Relaxed structures from a DFT study of these cases:
- an O vacancy near the interface of amorphous Al2O3 on amorphous InGa3Zn2O8
- an O vacancy with added H near the interface of amorphous Al2O3 on amorphous InGa3Zn2O8

They can include metastable forms and reference structures, such as a clean host or a free molecule. Learned potentials proposed many of the starting structures, and made any amorphous part.

A periodic cell (Al52Ga30HIn10O157Zn20, charge +3), relaxed in r2SCAN:
270
Lattice="11 0 0 0 11 0 0 0 25.3497" pbc="T T T"
Ga 8.376 3.899 0.232
O 7.886 9.405 0.221
O 0.3 9.92 0.3
In 2.532 3.9 0.442
Zn 7.554 0.346 0.717
Zn 3.635 0.676 0.675
O 5.618 7.192 0.709
Ga 9.597 9.109 0.925
Ga 5.556 5.233 0.951
Ga 3.456 7.332 0.994
O 5.812 3.198 1.21
O 3.699 5.463 1.18
O 8.961 5.457 1.163
In 10.991 6.199 1.243
O 1.534 7.727 1.204
O 8.965 2.823 1.645
O 3.008 2.284 1.679
Zn 10.905 2.891 1.69
O 0.388 1.016 1.763
O 3.289 10.131 1.752
Zn 1.453 9.668 1.916
O 6.257 0.345 2.185
O 8.971 10.556 2.169
O 0.79 4.468 2.318
O 9.851 7.804 2.313
Ga 5.989 2.084 2.613
Zn 8.296 6.431 2.728
O 6.004 5.49 2.796
O 3.934 7.822 2.771
Ga 10.314 0.383 3.113
O 7.235 8.001 3.096
Zn 8.591 3.723 3.252
Ga 5.612 7.261 3.317
Ga 2.767 1.986 3.447
Ga 3.836 9.893 3.468
In 7.262 10.005 3.47
O 0.345 9.816 3.597
Zn 4.698 4.577 3.838
O 4.597 2.536 3.854
O 0.874 6.71 3.89
O 7.212 2.451 3.97
Ga 10.641 8.074 3.972
Ga 1.218 4.812 4.075
O 2.81 0.34 4.176
Zn 2.732 7.132 4.223
O 9.986 1.779 4.295
O 8.684 5.268 4.298
O 5.392 9.809 4.442
O 1.701 2.933 4.577
O 3.062 5.217 4.67
O 2.901 8.883 5.001
Zn 1.538 10.293 5.125
O 8.502 10.663 5.053
Ga 8.287 1.521 5.18
O 5.181 7.207 5.153
Ga 5.45 2.485 5.533
O 5.833 4.288 5.602
O 9.966 8.002 5.657
Zn 10.692 2.871 5.803
O 0.472 4.674 5.827
Ga 4.552 8.799 5.932
In 7.732 5.035 6.158
O 6.644 1.266 6.251
Zn 4.705 5.853 6.374
O 8.753 2.874 6.46
In 2.383 3.832 6.503
Zn 10.661 6.295 6.55
O 3.987 2.4 6.699
O 0.463 10.254 6.7
In 9.031 9.552 6.758
O 4.419 10.399 6.974
O 7.001 9.166 7.274
Ga 6.187 10.793 7.288
O 0.867 2.397 7.458
O 9.1 5.735 7.493
O 1.228 6.995 7.487
Zn 1.506 0.559 7.624
O 3.576 5.043 7.737
O 6.23 5.977 7.653
O 4.102 7.961 7.713
Ga 0.729 8.684 7.77
O 8.723 0.246 8.337
In 7.893 2.198 8.301
Ga 4.327 1.862 8.405
O 9.998 8.763 8.496
Ga 3.705 9.666 8.597
O 6.001 1.067 8.719
Zn 2.768 6.637 8.675
In 6.071 7.764 8.756
O 3.016 0.692 8.857
Ga 5.327 4.778 8.884
O 1.9 9.463 8.909
O 7.011 3.919 9.045
Ga 0.252 2.65 9.207
Zn 8.684 4.998 9.178
O 9.5 3.095 9.573
O 4.405 3.235 9.619
O 5.218 9.505 9.665
O 1.463 3.915 9.833
Ga 9.348 7.855 9.935
O 0.074 0.896 9.972
O 4.735 6.224 9.961
Ga 9.444 10.913 10.006
O 7.6 7.399 10.109
Zn 1.759 10.988 10.312
Zn 5.912 0.094 10.399
O 9.806 6.131 10.472
O 1.904 6.883 10.592
Ga 2.982 3.324 10.754
O 8.025 0.736 11.113
O 9.745 9.39 11.059
In 0.597 5.381 11.2
O 2.815 9.801 11.334
O 2.461 1.723 11.504
In 9.17 2.582 11.688
Zn 7.9 6.118 11.673
Ga 4.413 6.214 11.761
Ga 2.087 8.244 11.833
O 5.362 0.729 12.124
O 10.979 3.554 12.121
O 3.533 4.537 12.061
O 8.045 4.261 12.226
Zn 3.602 0.127 12.487
O 6.079 6.529 12.523
Ga 7.043 0.593 12.796
Ga 1.094 1.592 12.774
O 3.493 7.472 12.829
O 10.316 1.137 12.932
Ga 9.818 9.043 12.905
O 8.541 7.678 12.985
O 0.585 8.348 13.06
O 0.584 5.697 13.367
O 1.956 0.117 13.532
Ga 6.786 7.97 13.46
O 7.932 1.916 13.74
O 6.946 9.917 13.693
Zn 3.662 3.845 13.804
Al 7.856 3.921 13.937
Al 0.155 4.08 13.886
O 1.516 2.88 14.021
O 5.923 3.791 14.191
Al 0.586 7.121 14.362
O 9.639 10.029 14.498
O 9.542 3.796 14.594
Al 3.709 7.522 14.614
Ga 9.566 1.04 14.685
O 7.594 5.544 14.847
O 4.022 5.703 14.822
H 5.843 3.113 14.878
O 5.736 7.482 14.987
O 3.441 9.304 15.032
Al 5.8 5.553 15.107
Al 2.1 10.542 15.147
O 2.053 6.986 15.31
Al 7.411 10.025 15.419
O 10.254 7.363 15.493
O 3.198 3.572 15.68
Al 1.551 2.56 15.845
O 0.777 4.388 15.823
Al 2.382 5.292 15.778
O 8.25 0.421 16.018
O 2.433 1.028 16.048
O 10.695 1.945 15.982
Al 8.63 6.617 15.953
O 8.15 8.496 16.011
O 0.787 9.732 16.032
Al 10.081 9.085 16.074
O 5.908 9.782 16.317
Al 9.884 3.617 16.419
Al 4.231 9.479 16.613
O 5.7 4.572 16.707
O 8.07 2.975 16.918
O 9.159 5.204 16.947
Al 6.336 8.083 16.89
Al 4.172 3.849 17.132
O 7.156 6.519 17.199
O 4.418 7.782 17.159
Al 7.397 4.604 17.373
Al 7.982 1.317 17.529
O 2.912 5.258 17.556
O 3.087 10.269 17.583
O 1.697 2.664 17.767
Al 1.346 9.683 17.758
Al 2.84 1.104 17.93
O 4.374 2.318 17.86
O 10.35 9.177 18.05
O 10.453 3.505 18.219
Al 3.142 7.062 18.181
O 1.637 7.994 18.165
O 6.55 0.658 18.314
O 1.067 0.276 18.534
O 9.443 0.888 18.489
Al 0.025 1.823 18.519
Al 1.286 4.322 18.457
O 0.338 5.778 18.513
O 6.948 8.616 18.495
Al 9.625 5.121 18.942
Al 10.986 7.475 18.937
Al 7.491 6.965 19.014
O 7.702 4.857 19.106
O 9.235 6.954 19.074
Al 5.269 1.638 19.287
Al 9.58 10.303 19.334
Al 6.484 10.129 19.439
O 3.548 0.938 19.657
O 4.85 9.384 19.692
O 3.638 6.785 19.801
O 2.046 4.278 20.101
O 6.141 6.499 20.083
O 0.631 1.947 20.211
O 6.157 2.971 20.155
O 8.099 10.143 20.224
Al 1.135 0.195 20.463
Al 6.339 4.756 20.552
O 0.401 7.526 20.647
O 2.227 9.768 20.558
O 5.868 0.526 20.656
O 9.977 4.774 20.655
Al 5.085 7.874 20.685
O 10.592 10.361 20.739
Al 3.9 10.485 20.704
Al 3.1 5.529 20.893
Al 1.43 3.047 21.283
O 4.532 4.624 21.394
Al 6.743 1.865 21.522
Al 0.199 5.883 21.563
Al 1.879 8.2 21.562
O 6.426 8.639 21.613
O 3.732 8.248 21.891
Al 7.769 9.639 21.908
O 8.423 2.392 21.984
O 7.362 4.932 22.044
O 1.948 6.281 21.977
O 1.153 0.46 22.246
Al 9.055 4.268 22.153
O 2.826 2.486 22.259
O 0.51 3.997 22.41
O 4.045 10.963 22.487
Al 10.769 10.226 22.587
Al 4.272 3.428 22.683
O 9.253 9.096 22.711
O 9.91 6.082 22.758
O 7.253 0.154 22.862
O 5.765 2.5 22.863
O 0.959 8.881 23.039
Al 2.617 0.86 23.056
O 5.13 6.424 23.379
Al 8.6 1.416 23.485
Al 6.703 5.795 23.459
Al 4.322 7.934 23.505
Al 5.512 10.833 23.53
Al 9.355 7.512 23.555
O 10.095 0.513 23.873
O 9.363 3.805 23.963
Al 0.126 3.991 24.099
O 7.694 7.144 24.06
O 5.491 9.17 24.147
O 4.135 3.514 24.44
O 2.982 8.026 24.643
O 2.188 0.566 24.7
Al 5.794 2.625 24.777
O 6.713 4.598 24.83
Al 1.156 8.413 24.791
O 5.217 0.889 24.909
O 7.63 1.952 24.883
O 1.006 5.197 25.006
O 10.375 7.729 24.99
O 0.597 2.619 25.104
Al 6.676 8.221 25.079
Al 0.489 0.772 25.246

A periodic cell (Al52Ga30HIn10O157Zn20, charge +3), relaxed in r2SCAN:
270
Lattice="11 0 0 0 11 0 0 0 25.3497" pbc="T T T"
Ga 8.304 3.921 0.245
O 7.878 9.409 0.197
O 0.294 9.915 0.303
In 2.521 3.868 0.408
O 5.505 7.135 0.415
Zn 7.519 0.343 0.659
Zn 3.64 0.654 0.682
Ga 5.528 5.232 0.914
Ga 9.584 9.114 0.933
Ga 3.422 7.297 0.99
O 8.907 5.499 1.083
O 5.862 3.239 1.175
O 3.67 5.428 1.164
O 1.517 7.72 1.209
In 10.969 6.195 1.263
O 8.973 2.865 1.632
O 3.032 2.278 1.664
Zn 10.906 2.885 1.702
O 3.279 10.106 1.742
O 0.387 1.016 1.771
Zn 1.44 9.66 1.931
O 8.972 10.568 2.144
O 6.253 0.371 2.159
O 0.757 4.473 2.328
O 9.826 7.801 2.319
Ga 6.006 2.114 2.592
O 5.985 5.548 2.742
Zn 8.25 6.43 2.7
O 3.942 7.79 2.739
O 7.175 8.037 2.912
Ga 10.303 0.382 3.128
Zn 8.625 3.72 3.275
Ga 2.783 1.998 3.439
Ga 5.605 7.295 3.374
In 7.262 10.019 3.437
Ga 3.833 9.896 3.461
O 0.339 9.814 3.604
O 4.61 2.556 3.829
Zn 4.709 4.602 3.822
O 7.232 2.466 3.936
O 0.858 6.71 3.873
Ga 10.623 8.071 3.98
Ga 1.223 4.81 4.08
O 2.817 0.345 4.159
Zn 2.71 7.139 4.199
O 9.979 1.807 4.283
O 8.644 5.298 4.278
O 5.4 9.754 4.399
O 1.722 2.945 4.567
O 3.068 5.241 4.652
O 2.913 8.883 4.973
O 8.531 10.661 5.005
Zn 1.551 10.306 5.134
Ga 8.267 1.516 5.166
O 5.22 7.204 5.184
Ga 5.428 2.491 5.531
O 5.824 4.295 5.571
O 9.929 7.986 5.651
Zn 10.66 2.877 5.837
O 0.461 4.67 5.819
Ga 4.552 8.794 5.943
O 6.611 1.228 6.17
In 7.71 5.045 6.164
Zn 4.678 5.842 6.382
O 8.72 2.863 6.452
In 2.359 3.82 6.524
Zn 10.652 6.292 6.566
O 3.983 2.416 6.704
In 9.025 9.563 6.75
O 0.445 10.248 6.681
O 4.41 10.403 6.943
O 6.99 9.172 7.237
Ga 6.176 10.801 7.281
O 0.849 2.406 7.471
O 9.102 5.69 7.49
O 1.231 6.998 7.47
Zn 1.428 0.543 7.7
O 3.552 5.043 7.739
O 6.209 5.971 7.652
O 4.092 7.969 7.714
Ga 0.721 8.68 7.766
O 8.716 0.246 8.32
In 7.91 2.212 8.324
Ga 4.316 1.88 8.419
O 9.991 8.759 8.482
Ga 3.701 9.693 8.587
O 6.008 1.1 8.681
Zn 2.759 6.636 8.697
In 6.063 7.768 8.756
O 3.023 0.69 8.853
Ga 5.319 4.78 8.908
O 1.89 9.49 8.882
O 7.008 3.929 9.053
Ga 0.259 2.67 9.241
Zn 8.666 5.024 9.21
O 9.497 3.089 9.588
O 4.393 3.242 9.64
O 5.246 9.546 9.614
O 0.097 0.871 9.895
O 1.489 3.916 9.852
Ga 9.359 7.866 9.942
O 4.713 6.224 9.969
Ga 9.448 10.918 9.995
O 7.616 7.377 10.066
Zn 1.78 10.995 10.335
Zn 5.982 0.112 10.372
O 9.822 6.143 10.46
O 1.888 6.889 10.588
Ga 2.991 3.328 10.821
O 8.006 0.718 11.083
O 9.766 9.4 11.051
In 0.593 5.38 11.212
O 2.834 9.776 11.317
O 2.453 1.701 11.511
In 9.145 2.584 11.721
Zn 7.902 6.141 11.692
Ga 4.42 6.192 11.786
Ga 2.092 8.233 11.846
O 5.363 0.721 12.094
O 10.971 3.54 12.093
O 3.553 4.519 12.131
O 8.08 4.297 12.23
Zn 3.622 0.101 12.481
O 6.087 6.622 12.467
Ga 7.024 0.593 12.806
Ga 1.106 1.548 12.801
O 3.484 7.452 12.843
O 10.325 1.082 12.897
Ga 9.835 9.066 12.909
O 8.543 7.724 12.973
O 0.589 8.343 13.067
O 0.542 5.682 13.372
O 1.987 0.072 13.541
Ga 6.79 7.98 13.485
O 7.963 1.905 13.684
O 6.921 9.933 13.724
Zn 4.099 3.801 13.849
Al 7.769 3.955 13.945
Al 0.118 4.052 13.854
O 1.4 2.821 14.06
O 5.977 3.97 14.158
Al 0.581 7.105 14.365
O 9.637 10.034 14.52
O 9.518 3.778 14.588
Al 3.715 7.499 14.625
Ga 9.57 1.069 14.663
O 7.652 5.622 14.881
O 4.056 5.728 14.899
O 5.761 7.524 15.023
Al 5.845 5.515 15.12
O 3.458 9.278 15.062
Al 2.118 10.522 15.167
O 2.049 6.96 15.3
Al 7.435 10.024 15.422
O 10.261 7.383 15.502
O 3.208 3.55 15.649
Al 1.559 2.548 15.841
Al 2.418 5.261 15.751
O 0.784 4.376 15.871
O 8.236 0.448 15.997
O 10.674 1.927 16.026
Al 8.654 6.641 15.988
O 2.433 1.006 16.067
O 8.162 8.528 16.078
Al 10.104 9.092 16.085
O 0.809 9.711 16.061
Al 9.925 3.657 16.4
O 5.922 9.845 16.415
Al 4.227 9.431 16.641
O 5.719 4.577 16.771
O 8.138 3.03 16.892
Al 6.357 8.081 16.949
O 9.2 5.237 16.977
Al 4.203 3.8 17.097
O 7.181 6.524 17.238
O 4.453 7.766 17.221
H 6.14 0.233 17.419
Al 7.419 4.616 17.362
Al 8.091 1.399 17.467
O 2.921 5.229 17.567
O 3.101 10.249 17.608
O 1.683 2.636 17.774
Al 1.364 9.648 17.793
O 4.304 2.302 17.934
Al 2.813 1.079 17.951
O 6.511 0.839 18.099
O 10.373 9.16 18.085
O 10.464 3.512 18.225
Al 3.18 7.025 18.242
O 1.669 7.962 18.214
Al 1.309 4.325 18.415
O 1.058 0.26 18.531
O 9.443 0.89 18.495
Al 0.036 1.828 18.482
O 0.358 5.776 18.544
O 6.949 8.573 18.577
Al 9.65 5.108 18.928
Al 7.495 6.905 19.047
Al 10.988 7.46 18.967
O 7.713 4.817 19.111
O 9.238 6.933 19.109
Al 5.207 1.589 19.34
Al 9.579 10.302 19.337
O 3.525 0.828 19.705
O 4.753 9.191 19.767
O 3.633 6.716 19.887
Al 6.441 9.744 19.854
O 2.017 4.238 20.102
O 6.157 6.435 20.128
O 0.594 1.923 20.204
O 6.176 2.879 20.179
O 8.14 10.149 20.264
Al 1.1 0.186 20.448
O 5.948 0.433 20.536
Al 6.358 4.67 20.523
O 2.095 9.694 20.509
O 9.98 4.771 20.656
O 0.351 7.484 20.699
Al 3.772 10.29 20.725
O 10.561 10.373 20.769
Al 3.073 5.439 20.92
Al 5.042 7.676 20.891
Al 1.399 3.013 21.269
O 4.524 4.533 21.381
Al 6.808 1.724 21.53
O 6.488 8.747 21.459
Al 0.192 5.84 21.581
Al 1.816 8.171 21.582
O 8.46 2.398 21.94
O 3.636 8.398 21.933
O 7.366 4.893 22.025
O 1.946 6.249 22.003
Al 7.851 9.7 21.974
Al 9.048 4.244 22.104
O 1.163 0.434 22.237
O 2.793 2.462 22.257
O 0.495 3.963 22.412
O 4.046 10.979 22.448
Al 4.279 3.33 22.638
Al 10.777 10.245 22.606
O 7.217 0.186 22.809
O 5.761 2.398 22.837
O 9.905 5.999 22.824
O 5.212 6.666 22.842
O 9.282 9.097 22.777
Al 2.615 0.841 23.046
O 0.935 8.873 23.062
Al 6.663 5.845 23.346
Al 4.291 8.007 23.514
Al 5.512 10.902 23.49
Al 8.796 1.732 23.565
Al 9.366 7.48 23.568
O 10.131 0.583 23.899
O 9.359 3.622 23.949
O 7.664 7.174 23.98
Al 0.122 3.988 24.101
O 5.505 9.218 24.083
O 4.148 3.522 24.393
O 2.958 7.985 24.64
O 2.199 0.551 24.695
Al 5.791 2.624 24.745
O 6.657 4.65 24.731
Al 1.133 8.404 24.805
O 5.215 0.893 24.918
O 7.611 1.99 24.88
O 0.977 5.201 25.011
O 10.359 7.715 25.01
Al 6.672 8.249 25.026
O 0.639 2.629 25.112
Al 0.509 0.77 25.264

A periodic cell (Al52Ga30HIn10O157Zn20, charge +3), relaxed in r2SCAN:
270
Lattice="11 0 0 0 11 0 0 0 25.3497" pbc="T T T"
Ga 8.375 3.894 0.225
O 7.882 9.403 0.213
O 0.297 9.919 0.295
In 2.521 3.904 0.45
Zn 7.549 0.343 0.708
Zn 3.629 0.679 0.683
O 5.609 7.193 0.681
Ga 5.55 5.233 0.947
Ga 9.595 9.109 0.92
Ga 3.461 7.337 0.988
O 8.965 5.459 1.139
O 5.806 3.201 1.209
O 3.695 5.467 1.175
In 10.995 6.201 1.24
O 1.537 7.729 1.196
O 8.97 2.826 1.638
O 3.008 2.287 1.682
Zn 10.907 2.889 1.694
O 3.291 10.121 1.743
O 0.386 1.014 1.764
Zn 1.451 9.672 1.913
O 6.258 0.348 2.181
O 8.974 10.557 2.159
O 0.801 4.467 2.306
O 9.853 7.805 2.308
Ga 5.992 2.087 2.611
Zn 8.296 6.432 2.707
O 6.008 5.496 2.786
O 3.941 7.819 2.766
Ga 10.314 0.379 3.116
O 7.237 8.005 3.068
Zn 8.595 3.728 3.244
Ga 5.618 7.266 3.321
Ga 2.774 1.987 3.45
Ga 3.839 9.888 3.46
In 7.268 10.006 3.461
O 0.35 9.815 3.597
Zn 4.708 4.582 3.839
O 4.603 2.539 3.854
O 0.878 6.712 3.87
O 7.22 2.459 3.958
Ga 10.643 8.073 3.968
Ga 1.226 4.815 4.064
O 2.814 0.336 4.167
Zn 2.734 7.133 4.215
O 9.993 1.786 4.286
O 8.689 5.279 4.279
O 5.399 9.797 4.424
O 1.705 2.938 4.571
O 3.068 5.222 4.661
O 2.911 8.88 4.996
O 8.52 10.666 5.035
Zn 1.548 10.291 5.128
Ga 8.293 1.525 5.167
O 5.203 7.202 5.154
Ga 5.455 2.49 5.534
O 5.84 4.294 5.596
O 9.976 8.003 5.656
Zn 10.698 2.882 5.793
O 0.476 4.685 5.812
Ga 4.568 8.797 5.924
In 7.737 5.047 6.139
O 6.653 1.264 6.23
O 8.754 2.888 6.441
Zn 4.71 5.861 6.384
In 2.39 3.842 6.495
Zn 10.671 6.298 6.55
O 3.994 2.412 6.695
O 0.466 10.249 6.698
In 9.041 9.559 6.751
O 4.433 10.402 6.95
O 7.01 9.17 7.258
Ga 6.197 10.799 7.282
O 0.884 2.423 7.443
O 9.1 5.745 7.475
O 1.229 6.989 7.508
Zn 1.467 0.569 7.645
O 3.576 5.048 7.734
O 6.234 5.972 7.664
O 4.114 7.962 7.701
Ga 0.736 8.682 7.775
O 8.719 0.256 8.316
In 7.897 2.215 8.279
Ga 4.319 1.874 8.405
O 10.007 8.79 8.507
Ga 3.716 9.677 8.572
O 6.004 1.09 8.695
Zn 2.778 6.639 8.697
O 3.022 0.683 8.835
In 6.074 7.772 8.752
Ga 5.329 4.782 8.897
O 1.921 9.447 8.905
O 7.02 3.924 9.071
Ga 0.281 2.672 9.195
Zn 8.672 5.031 9.165
O 9.52 3.106 9.53
O 4.406 3.24 9.624
O 5.233 9.527 9.637
O 0.114 0.879 9.866
O 1.482 3.921 9.86
Ga 9.359 7.873 9.945
O 4.7 6.224 9.963
Ga 9.468 10.918 9.976
O 7.613 7.404 10.083
Zn 1.784 10.973 10.297
Zn 5.945 0.112 10.371
O 9.802 6.141 10.469
O 1.884 6.89 10.621
Ga 3.007 3.348 10.793
O 8.018 0.741 11.075
O 9.753 9.412 11.064
In 0.584 5.383 11.215
O 2.821 9.786 11.335
O 2.501 1.713 11.484
In 9.141 2.612 11.612
Zn 7.9 6.125 11.661
Ga 4.409 6.209 11.779
Ga 2.087 8.243 11.865
O 5.378 0.712 12.109
O 10.93 3.57 12.108
O 3.553 4.526 12.12
O 8.054 4.262 12.219
O 6.095 6.603 12.448
Zn 3.633 0.093 12.487
O 10.362 1.047 12.713
Ga 1.14 1.557 12.725
Ga 7.052 0.543 12.779
O 3.489 7.465 12.856
Ga 9.813 9.087 12.919
O 8.562 7.718 12.99
O 0.569 8.378 13.102
O 0.533 5.688 13.385
O 1.976 0.087 13.523
Ga 6.798 7.953 13.477
O 6.952 9.905 13.714
O 7.981 1.789 13.764
Zn 4.116 3.794 13.817
Al 7.761 3.974 13.936
Al 0.092 4.065 13.886
O 1.32 2.774 14.048
O 5.985 3.943 14.163
Ga 9.674 1.157 14.431
Al 0.584 7.112 14.372
O 9.474 3.721 14.598
Al 3.732 7.508 14.646
O 9.547 10.126 14.563
O 7.65 5.626 14.844
O 4.044 5.71 14.868
O 5.757 7.479 14.995
O 3.455 9.3 15.048
Al 5.838 5.512 15.102
Al 2.106 10.52 15.142
O 2.054 6.961 15.303
Al 7.478 9.992 15.418
O 10.271 7.345 15.522
O 3.192 3.529 15.6
Al 2.401 5.24 15.694
Al 1.546 2.546 15.819
O 0.762 4.344 15.817
O 2.395 1.006 16.05
O 10.569 1.84 15.965
Al 8.643 6.607 15.991
O 0.782 9.713 16.028
O 8.196 8.488 16.051
Al 10.099 9.038 16.113
O 8.248 0.325 16.341
O 5.95 9.784 16.313
Al 9.81 3.553 16.432
H 9.215 0.395 16.458
Al 4.26 9.5 16.621
O 5.694 4.598 16.755
Al 6.337 8.077 16.91
O 8.021 2.954 17.012
O 9.138 5.166 16.962
Al 4.185 3.799 17.053
O 7.169 6.525 17.233
O 4.42 7.792 17.152
Al 7.367 4.609 17.41
O 2.887 5.218 17.506
O 3.086 10.272 17.582
O 1.654 2.635 17.747
Al 7.872 1.392 17.779
Al 1.355 9.675 17.762
Al 2.808 1.098 17.928
O 4.321 2.307 17.884
Al 3.129 7.03 18.13
O 10.337 9.185 18.056
O 10.432 3.481 18.211
O 1.626 7.98 18.157
O 6.449 0.638 18.404
Al 1.307 4.328 18.397
O 1.039 0.261 18.542
O 0.329 5.761 18.508
O 6.932 8.609 18.534
O 9.425 0.918 18.56
Al 0.025 1.83 18.567
Al 9.624 5.101 18.939
Al 10.986 7.455 18.942
Al 7.487 6.958 19.041
O 7.693 4.851 19.139
O 9.235 6.943 19.073
Al 5.181 1.624 19.341
Al 9.58 10.303 19.357
Al 6.44 10.072 19.544
O 3.47 0.931 19.691
O 4.776 9.376 19.659
O 3.63 6.761 19.757
O 2.045 4.263 20.066
O 6.132 6.489 20.108
O 0.629 1.935 20.238
O 6.149 2.937 20.166
O 8.096 10.215 20.241
Al 1.14 0.184 20.477
Al 6.325 4.737 20.557
Al 5.046 7.862 20.639
O 2.205 9.743 20.567
O 5.778 0.504 20.72
O 9.973 4.756 20.655
O 0.385 7.507 20.652
Al 3.874 10.468 20.726
O 10.594 10.347 20.754
Al 3.096 5.514 20.858
Al 1.444 3.053 21.272
O 4.521 4.607 21.382
Al 6.722 1.831 21.547
O 6.414 8.73 21.476
Al 0.199 5.857 21.566
Al 1.865 8.183 21.56
O 3.727 8.23 21.874
Al 7.772 9.667 21.914
O 8.409 2.386 21.969
O 7.353 4.918 22.046
O 1.954 6.267 21.955
Al 9.037 4.25 22.139
O 1.148 0.445 22.261
O 2.824 2.482 22.264
O 0.532 4.004 22.404
O 4.006 10.936 22.517
Al 10.767 10.221 22.598
Al 4.262 3.433 22.692
O 9.242 9.094 22.713
O 9.908 6.062 22.765
O 7.243 0.175 22.863
O 5.752 2.502 22.875
O 0.947 8.862 23.039
Al 2.602 0.863 23.072
O 5.133 6.422 23.348
Al 8.615 1.457 23.494
Al 6.701 5.787 23.455
Al 9.359 7.503 23.55
Al 4.316 7.924 23.49
Al 5.496 10.836 23.525
O 10.088 0.517 23.88
O 9.361 3.756 23.943
O 7.688 7.147 24.033
Al 0.125 3.989 24.09
O 5.511 9.157 24.096
O 4.127 3.519 24.447
O 2.985 8.029 24.634
O 2.18 0.572 24.715
Al 5.783 2.621 24.783
O 6.714 4.601 24.83
Al 1.155 8.411 24.791
O 5.212 0.881 24.914
O 7.621 1.959 24.887
O 0.999 5.2 24.997
O 10.37 7.728 24.988
O 0.594 2.623 25.103
Al 6.677 8.22 25.064
Al 0.481 0.774 25.252
